Relaxed surfaces of SrO (P63/mmc)

Miller indices refer to the conventional cell with roughly a = 3.6 Å, c = 18.6 Å. A slab's termination, or an adsorbate's site, needn't be the most stable one. Unless it was free, the lattice is the bulk crystal's, which may come from another functional.

A (10-10) slab (24 O and 24 Sr atoms), relaxed in r2SCAN:
48
Lattice="3.6161 0 0 0 18.2199 0 0 0 31.0581" pbc="T T F"
O 0 4.555 8.237
Sr 1.808 3.017 8.831
Sr 1.808 6.093 8.831
O 0 1.512 9.96
O 0 7.598 9.96
Sr 1.808 0.054 10.845
Sr 1.808 9.056 10.845
O 1.808 4.555 10.987
Sr 0 3.02 11.907
Sr 0 6.09 11.907
O 0 10.509 11.954
O 0 16.82 11.954
Sr 1.808 11.972 12.898
Sr 1.808 15.358 12.898
O 1.808 1.504 12.982
O 1.808 7.606 12.982
O 0 13.665 13.654
Sr 0 0.044 13.97
Sr 0 9.066 13.97
O 0 4.555 14.129
Sr 1.808 3 15.042
Sr 1.808 6.109 15.042
O 1.808 10.638 14.962
O 1.808 16.692 14.962
Sr 0 12.11 16.016
Sr 0 15.219 16.016
O 0 1.528 16.096
O 0 7.582 16.096
O 1.808 13.665 16.929
Sr 1.808 9.154 17.088
Sr 1.808 18.176 17.088
O 1.808 4.555 17.405
O 0 10.614 18.076
O 0 16.716 18.076
Sr 0 2.862 18.16
Sr 0 6.248 18.16
O 1.808 1.399 19.104
O 1.808 7.71 19.104
Sr 1.808 12.13 19.151
Sr 1.808 15.2 19.151
O 0 13.665 20.071
Sr 0 9.164 20.213
Sr 0 18.166 20.213
O 1.808 10.622 21.098
O 1.808 16.708 21.098
Sr 0 12.127 22.227
Sr 0 15.203 22.227
O 1.808 13.665 22.821

A (1 1 -2 12) slab (54 O and 54 Sr atoms), relaxed in r2SCAN:
108
Lattice="6.2632 0 0 0 28.332 0 0 0 24.7554" pbc="T T F"
Sr 1.81 2.072 7.829
Sr 2.107 6.79 7.824
Sr 0.19 11.541 7.768
Sr 4.453 16.238 7.829
Sr 4.156 20.956 7.824
Sr 6.073 25.707 7.768
O 2.841 4.454 7.934
O 1.151 9.204 7.87
O 5.436 13.909 7.868
O 3.423 18.62 7.934
O 5.112 23.37 7.87
O 0.827 28.075 7.868
Sr 5.018 5.065 8.873
O 4.033 7.575 8.948
Sr 3.102 10.007 8.936
Sr 1.245 19.231 8.873
O 2.23 21.741 8.948
Sr 3.161 24.173 8.936
Sr 5.171 0.572 8.999
O 2.046 12.352 8.969
Sr 1.093 14.738 8.999
O 4.217 26.518 8.969
O 6.232 2.911 9.067
O 0.032 17.077 9.067
Sr 6.165 8.579 9.862
O 5.264 11.018 9.889
Sr 4.184 13.322 9.87
Sr 0.099 22.745 9.862
O 1 25.184 9.889
Sr 2.079 27.488 9.87
O 3.023 1.579 9.971
O 0.98 6.297 9.994
O 3.24 15.745 9.971
O 5.284 20.463 9.994
Sr 2.003 3.99 10.191
Sr 4.26 18.156 10.191
O 6.197 0.183 11.234
O 4.178 4.884 11.234
Sr 3.127 7.251 11.195
O 2.169 9.617 11.181
Sr 1.071 11.935 11.197
O 0.066 14.349 11.234
O 2.085 19.05 11.234
Sr 3.136 21.417 11.195
O 4.094 23.783 11.181
Sr 5.192 26.101 11.197
Sr 5.198 2.56 11.368
Sr 1.066 16.726 11.368
O 5.252 8.216 12.285
O 1.012 22.382 12.285
Sr 2.036 1.097 12.394
Sr 0 5.858 12.378
Sr 4.227 10.62 12.361
O 3.176 12.941 12.378
Sr 4.227 15.263 12.394
Sr 0 20.024 12.378
Sr 2.036 24.786 12.361
O 3.088 27.108 12.378
O 1.012 3.501 12.471
O 5.252 17.667 12.471
Sr 1.066 9.157 13.387
Sr 5.198 23.323 13.387
O 2.085 6.833 13.522
O 0.066 11.534 13.521
O 4.178 20.999 13.522
O 6.197 25.7 13.521
O 4.094 2.1 13.575
Sr 3.136 4.466 13.561
Sr 1.071 13.948 13.559
O 2.169 16.266 13.575
Sr 3.127 18.632 13.561
Sr 5.192 28.114 13.559
Sr 4.26 7.727 14.565
Sr 2.003 21.893 14.565
O 5.284 5.42 14.762
O 3.24 10.138 14.784
O 0.98 19.586 14.762
O 3.023 24.304 14.784
O 1 0.699 14.866
Sr 0.099 3.138 14.894
Sr 4.184 12.561 14.885
O 5.264 14.865 14.866
Sr 6.165 17.304 14.894
Sr 2.079 26.727 14.885
O 0.032 8.806 15.689
O 6.232 22.972 15.689
Sr 3.161 1.71 15.819
O 2.23 4.142 15.808
Sr 1.093 11.145 15.756
O 2.046 13.531 15.787
Sr 3.102 15.876 15.819
O 4.033 18.308 15.808
Sr 5.171 25.311 15.756
O 4.217 27.697 15.787
Sr 1.245 6.652 15.883
Sr 5.018 20.818 15.883
O 3.423 7.263 16.821
O 2.841 21.429 16.821
O 5.112 2.513 16.885
Sr 4.156 4.927 16.931
Sr 4.453 9.645 16.927
O 5.436 11.974 16.887
O 1.151 16.679 16.885
Sr 2.107 19.093 16.931
Sr 1.81 23.811 16.927
O 0.827 26.14 16.887
Sr 6.073 0.176 16.987
Sr 0.19 14.342 16.987

A (21-30) slab (54 O and 54 Sr atoms), relaxed in r2SCAN:
108
Lattice="9.5673 0 0 0 18.2199 0 0 0 27.2364" pbc="T T F"
O 0.375 4.555 8.033
Sr 2.144 2.888 8.288
Sr 2.144 6.222 8.288
O 4.104 1.401 8.73
O 4.104 7.709 8.73
Sr 6.057 9.206 8.974
Sr 6.057 18.124 8.974
Sr 8.379 3.05 9.291
O 6.505 4.555 9.287
Sr 8.379 6.06 9.291
O 8.032 10.62 9.494
O 8.032 16.709 9.494
O 0.832 1.603 9.808
O 0.832 7.507 9.808
Sr 0.466 12.027 9.774
Sr 0.466 15.303 9.774
O 2.912 4.555 9.953
Sr 2.789 0.079 10.172
Sr 2.789 9.031 10.172
O 2.199 13.665 10.196
Sr 4.954 3.013 10.361
Sr 4.954 6.097 10.361
O 4.79 10.487 10.553
O 4.79 16.843 10.553
O 6.9 1.457 10.76
O 6.9 7.653 10.76
Sr 6.734 12.003 10.958
O 8.677 13.665 10.994
Sr 6.734 15.327 10.958
Sr 8.908 0.056 11.15
Sr 8.908 9.054 11.15
O 9.003 4.555 11.304
O 1.307 10.623 11.565
O 1.307 16.707 11.565
Sr 1.445 3.02 11.748
Sr 1.445 6.09 11.748
Sr 3.335 12.12 11.871
Sr 3.335 15.21 11.871
O 3.443 1.491 12.119
O 3.443 7.619 12.119
O 5.354 13.665 12.344
Sr 5.471 0.022 12.489
Sr 5.471 9.088 12.489
O 5.547 4.555 12.578
Sr 7.596 3.006 12.806
Sr 7.596 6.104 12.806
O 7.468 10.643 12.859
O 7.468 16.687 12.859
O 0.041 1.512 13.249
O 0.041 7.598 13.249
Sr 9.51 12.104 13.251
Sr 9.51 15.226 13.251
Sr 2.05 0 13.618
Sr 2.05 9.11 13.618
O 1.94 13.665 13.578
O 2.16 4.555 13.658
Sr 4.158 2.994 13.985
Sr 4.158 6.116 13.985
O 4.059 10.622 13.987
O 4.059 16.708 13.987
O 6.199 1.533 14.378
O 6.199 7.577 14.378
Sr 6.071 12.116 14.43
Sr 6.071 15.214 14.43
Sr 8.197 9.132 14.747
O 8.12 13.665 14.658
Sr 8.197 18.198 14.747
O 8.313 4.555 14.893
O 0.657 10.601 15.118
O 0.657 16.729 15.118
Sr 0.765 3.01 15.365
Sr 0.765 6.1 15.365
Sr 2.656 12.13 15.488
Sr 2.656 15.2 15.488
O 2.793 1.513 15.672
O 2.793 7.597 15.672
O 4.664 13.665 15.933
Sr 4.76 9.165 16.086
Sr 4.76 18.164 16.086
O 4.99 4.555 16.243
Sr 6.934 2.893 16.278
Sr 6.934 6.217 16.278
O 6.768 10.567 16.477
O 6.768 16.763 16.477
O 8.878 1.377 16.683
O 8.878 7.733 16.683
Sr 8.713 12.123 16.875
Sr 8.713 15.207 16.875
O 1.902 4.555 17.041
Sr 1.311 9.189 17.064
Sr 1.311 18.141 17.064
O 1.188 13.665 17.284
O 3.268 10.713 17.429
O 3.268 16.617 17.429
Sr 3.634 2.917 17.463
Sr 3.634 6.193 17.463
O 5.636 1.51 17.743
O 5.636 7.6 17.743
Sr 5.288 12.16 17.945
O 7.163 13.665 17.949
Sr 5.288 15.169 17.945
Sr 7.61 0.096 18.262
Sr 7.61 9.014 18.262
O 9.564 10.511 18.506
O 9.564 16.819 18.506
Sr 1.956 11.998 18.949
Sr 1.956 15.332 18.949
O 3.725 13.665 19.204
